Relaxed structures: HgIn4P4S

In HgIn4P4S, one S atom in 4 was replaced by As, Se or Sb. All runs used one cell of 40 atoms, in which the atoms and the lattice relaxed.

As substituting for S in HgIn4P4S (R3m), 1 in 4, spin-polarized, relaxed in r2SCAN:
{"group": "R3m", "cell": {"a": 8.346, "c": 51.544}, "sites": [["As", "3a", 0, 0, 0.6454], ["Hg", "3a", 0, 0, 0.9997], ["Hg", "9b", 0.1712, 0.3424, 0.3337], ["In", "3a", 0, 0, 0.1978], ["In", "3a", 0, 0, 0.3989], ["In", "3a", 0, 0, 0.5954], ["In", "3a", 0, 0, 0.797], ["In", "9b", 0.0004, 0.5002, 0.5972], ["In", "9b", 0.0011, 0.5006, 0.7979], ["In", "9b", 0.1668, 0.3337, 0.7311], ["In", "9b", 0.1677, 0.3353, 0.5304], ["P", "3a", 0, 0, 0.0478], ["P", "3a", 0, 0, 0.2477], ["P", "3a", 0, 0, 0.4485], ["P", "3a", 0, 0, 0.8466], ["P", "9b", 0.0007, 0.5004, 0.8476], ["P", "9b", 0.0028, 0.5014, 0.0484], ["P", "9b", 0.1672, 0.3343, 0.7809], ["P", "9b", 0.168, 0.336, 0.5801], ["S", "9b", 0.1674, 0.3348, 0.979]]}

As substituting for S in HgIn4P4S (R3m), 1 in 4, spin-polarized, relaxed in PBEsol:
{"group": "R3m", "cell": {"a": 8.306, "c": 51.174}, "sites": [["As", "3a", 0, 0, 0.3541], ["Hg", "3a", 0, 0, 0.0008], ["Hg", "9b", 0.0065, 0.5033, 0.0001], ["In", "3a", 0, 0, 0.2031], ["In", "3a", 0, 0, 0.4042], ["In", "3a", 0, 0, 0.6012], ["In", "3a", 0, 0, 0.802], ["In", "9b", 0.0003, 0.5001, 0.6025], ["In", "9b", 0.0021, 0.5011, 0.8029], ["In", "9b", 0.167, 0.334, 0.736], ["In", "9b", 0.1673, 0.3347, 0.5355], ["P", "3a", 0, 0, 0.1533], ["P", "3a", 0, 0, 0.5514], ["P", "3a", 0, 0, 0.7521], ["P", "3a", 0, 0, 0.9526], ["P", "9b", 0.001, 0.5005, 0.5525], ["P", "9b", 0.0024, 0.5012, 0.7531], ["P", "9b", 0.1671, 0.3341, 0.4856], ["P", "9b", 0.1682, 0.3364, 0.2853], ["S", "9b", 0.0014, 0.5007, 0.3539]]}

As substituting for S in HgIn4P4S (R3m), 1 in 4, spin-polarized, relaxed in r2SCAN+D3(BJ)-ATM:
{"group": "R3m", "cell": {"a": 8.313, "c": 51.373}, "sites": [["As", "3a", 0, 0, 0.6454], ["Hg", "3a", 0, 0, 0.9997], ["Hg", "9b", 0.1709, 0.3418, 0.3337], ["In", "3a", 0, 0, 0.1979], ["In", "3a", 0, 0, 0.3989], ["In", "3a", 0, 0, 0.5954], ["In", "3a", 0, 0, 0.797], ["In", "9b", 0.0004, 0.5002, 0.5972], ["In", "9b", 0.0012, 0.5006, 0.7979], ["In", "9b", 0.1669, 0.3337, 0.7311], ["In", "9b", 0.1677, 0.3354, 0.5304], ["P", "3a", 0, 0, 0.0477], ["P", "3a", 0, 0, 0.2477], ["P", "3a", 0, 0, 0.4485], ["P", "3a", 0, 0, 0.8466], ["P", "9b", 0.0007, 0.5004, 0.8476], ["P", "9b", 0.0029, 0.5014, 0.0484], ["P", "9b", 0.1672, 0.3344, 0.7809], ["P", "9b", 0.168, 0.336, 0.58], ["S", "9b", 0.1675, 0.335, 0.979]]}

Se substituting for S in HgIn4P4S (R3m), 1 in 4, relaxed in r2SCAN:
{"group": "R3m", "cell": {"a": 8.363, "c": 51.42}, "sites": [["Hg", "3a", 0, 0, 0.9999], ["Hg", "9b", 0.1716, 0.3432, 0.3326], ["In", "3a", 0, 0, 0.2028], ["In", "3a", 0, 0, 0.4046], ["In", "3a", 0, 0, 0.6014], ["In", "3a", 0, 0, 0.8025], ["In", "9b", 0.0002, 0.5001, 0.4032], ["In", "9b", 0.0004, 0.5002, 0.6024], ["In", "9b", 0.0011, 0.5005, 0.8029], ["In", "9b", 0.1671, 0.3342, 0.5357], ["P", "3a", 0, 0, 0.153], ["P", "3a", 0, 0, 0.5516], ["P", "3a", 0, 0, 0.7526], ["P", "3a", 0, 0, 0.952], ["P", "9b", 0.0005, 0.5003, 0.5524], ["P", "9b", 0.0017, 0.5009, 0.7531], ["P", "9b", 0.1669, 0.3338, 0.4858], ["P", "9b", 0.1676, 0.3351, 0.2847], ["S", "9b", 0.167, 0.3339, 0.6881], ["Se", "3a", 0, 0, 0.3542]]}

Se substituting for S in HgIn4P4S (R3m), 1 in 4, relaxed in PBEsol:
{"group": "R3m", "cell": {"a": 8.323, "c": 51.072}, "sites": [["Hg", "3a", 0, 0, 0.0003], ["Hg", "9b", 0.1718, 0.3435, 0.333], ["In", "3a", 0, 0, 0.2029], ["In", "3a", 0, 0, 0.4045], ["In", "3a", 0, 0, 0.6015], ["In", "3a", 0, 0, 0.8025], ["In", "9b", 0.0002, 0.5001, 0.403], ["In", "9b", 0.0004, 0.5002, 0.6025], ["In", "9b", 0.0012, 0.5006, 0.8029], ["In", "9b", 0.1672, 0.3343, 0.5357], ["P", "3a", 0, 0, 0.153], ["P", "3a", 0, 0, 0.5516], ["P", "3a", 0, 0, 0.7524], ["P", "3a", 0, 0, 0.9522], ["P", "9b", 0.0005, 0.5003, 0.5524], ["P", "9b", 0.0018, 0.5009, 0.7529], ["P", "9b", 0.1669, 0.3338, 0.4857], ["P", "9b", 0.1676, 0.3352, 0.2849], ["S", "9b", 0.167, 0.3341, 0.6876], ["Se", "3a", 0, 0, 0.3538]]}

Se substituting for S in HgIn4P4S (R3m), 1 in 4, relaxed in r2SCAN+D3(BJ)-ATM:
{"group": "R3m", "cell": {"a": 8.332, "c": 51.243}, "sites": [["Hg", "3a", 0, 0, 0.0001], ["Hg", "9b", 0.01, 0.505, 0.0007], ["In", "3a", 0, 0, 0.1975], ["In", "3a", 0, 0, 0.3987], ["In", "3a", 0, 0, 0.5954], ["In", "3a", 0, 0, 0.7972], ["In", "9b", 0.001, 0.5005, 0.7977], ["In", "9b", 0.1667, 0.3335, 0.9301], ["In", "9b", 0.1669, 0.3338, 0.731], ["In", "9b", 0.1672, 0.3344, 0.5304], ["P", "3a", 0, 0, 0.048], ["P", "3a", 0, 0, 0.2474], ["P", "3a", 0, 0, 0.4485], ["P", "3a", 0, 0, 0.847], ["P", "9b", 0.0005, 0.5002, 0.8476], ["P", "9b", 0.0018, 0.5009, 0.0486], ["P", "9b", 0.1669, 0.3339, 0.781], ["P", "9b", 0.1675, 0.3351, 0.5803], ["S", "9b", 0.0007, 0.5003, 0.6453], ["Se", "3a", 0, 0, 0.6458]]}

Se substituting for S in HgIn4P4S (R3m), 1 in 4, relaxed in HSE06:
{"group": "R3m", "cell": {"a": 8.357, "c": 51.371}, "sites": [["Hg", "3a", 0, 0, 0.0001], ["Hg", "9b", 0.1712, 0.3424, 0.3328], ["In", "3a", 0, 0, 0.2028], ["In", "3a", 0, 0, 0.4047], ["In", "3a", 0, 0, 0.6014], ["In", "3a", 0, 0, 0.8025], ["In", "9b", 0.0003, 0.5001, 0.4031], ["In", "9b", 0.0004, 0.5002, 0.6024], ["In", "9b", 0.0011, 0.5006, 0.8029], ["In", "9b", 0.1671, 0.3341, 0.5357], ["P", "3a", 0, 0, 0.1529], ["P", "3a", 0, 0, 0.5516], ["P", "3a", 0, 0, 0.7525], ["P", "3a", 0, 0, 0.952], ["P", "9b", 0.0005, 0.5002, 0.5523], ["P", "9b", 0.0019, 0.5009, 0.753], ["P", "9b", 0.1669, 0.3337, 0.4857], ["P", "9b", 0.1675, 0.335, 0.2848], ["S", "9b", 0.1669, 0.3338, 0.6879], ["Se", "3a", 0, 0, 0.3542]]}

Sb substituting for S in HgIn4P4S (R3m), 1 in 4, spin-polarized, relaxed in r2SCAN:
{"group": "R3m", "cell": {"a": 8.363, "c": 51.838}, "sites": [["Hg", "3a", 0, 0, 0], ["Hg", "9b", 0.0105, 0.5052, 0.0018], ["In", "3a", 0, 0, 0.1978], ["In", "3a", 0, 0, 0.4006], ["In", "3a", 0, 0, 0.593], ["In", "3a", 0, 0, 0.7965], ["In", "9b", 0.0003, 0.5001, 0.5966], ["In", "9b", 0.0025, 0.5013, 0.7981], ["In", "9b", 0.1673, 0.3346, 0.7312], ["In", "9b", 0.1685, 0.3369, 0.5298], ["P", "3a", 0, 0, 0.0477], ["P", "3a", 0, 0, 0.2475], ["P", "3a", 0, 0, 0.4497], ["P", "3a", 0, 0, 0.8458], ["P", "9b", 0.0014, 0.5007, 0.8476], ["P", "9b", 0.0055, 0.5028, 0.0495], ["P", "9b", 0.1675, 0.3351, 0.7808], ["P", "9b", 0.1691, 0.3382, 0.5792], ["S", "9b", 0.1667, 0.3334, 0.9785], ["Sb", "3a", 0, 0, 0.6458]]}

Sb substituting for S in HgIn4P4S (R3m), 1 in 4, spin-polarized, relaxed in PBEsol:
{"group": "R3m", "cell": {"a": 8.32, "c": 51.481}, "sites": [["Hg", "3a", 0, 0, 0.9995], ["Hg", "9b", 0.0121, 0.506, 0.0014], ["In", "3a", 0, 0, 0.1979], ["In", "3a", 0, 0, 0.4005], ["In", "3a", 0, 0, 0.5933], ["In", "3a", 0, 0, 0.7963], ["In", "9b", 0.0004, 0.5002, 0.5969], ["In", "9b", 0.0028, 0.5014, 0.7981], ["In", "9b", 0.1673, 0.3347, 0.7309], ["In", "9b", 0.1686, 0.3372, 0.5298], ["P", "3a", 0, 0, 0.0474], ["P", "3a", 0, 0, 0.2477], ["P", "3a", 0, 0, 0.4498], ["P", "3a", 0, 0, 0.8457], ["P", "9b", 0.0015, 0.5007, 0.8477], ["P", "9b", 0.0058, 0.5029, 0.0492], ["P", "9b", 0.1676, 0.3352, 0.7807], ["P", "9b", 0.1691, 0.3383, 0.5794], ["S", "9b", 0.1668, 0.3335, 0.979], ["Sb", "3a", 0, 0, 0.6462]]}

Sb substituting for S in HgIn4P4S (R3m), 1 in 4, spin-polarized, relaxed in r2SCAN+D3(BJ)-ATM:
{"group": "R3m", "cell": {"a": 8.33, "c": 51.659}, "sites": [["Hg", "3a", 0, 0, 0], ["Hg", "9b", 0.011, 0.5055, 0.0018], ["In", "3a", 0, 0, 0.1978], ["In", "3a", 0, 0, 0.4006], ["In", "3a", 0, 0, 0.593], ["In", "3a", 0, 0, 0.7964], ["In", "9b", 0.0003, 0.5002, 0.5966], ["In", "9b", 0.0027, 0.5013, 0.7981], ["In", "9b", 0.1673, 0.3346, 0.7312], ["In", "9b", 0.1685, 0.337, 0.5297], ["P", "3a", 0, 0, 0.0477], ["P", "3a", 0, 0, 0.2475], ["P", "3a", 0, 0, 0.4498], ["P", "3a", 0, 0, 0.8457], ["P", "9b", 0.0015, 0.5008, 0.8476], ["P", "9b", 0.0056, 0.5028, 0.0495], ["P", "9b", 0.1676, 0.3351, 0.7808], ["P", "9b", 0.1692, 0.3383, 0.5792], ["S", "9b", 0.1667, 0.3335, 0.9785], ["Sb", "3a", 0, 0, 0.6459]]}
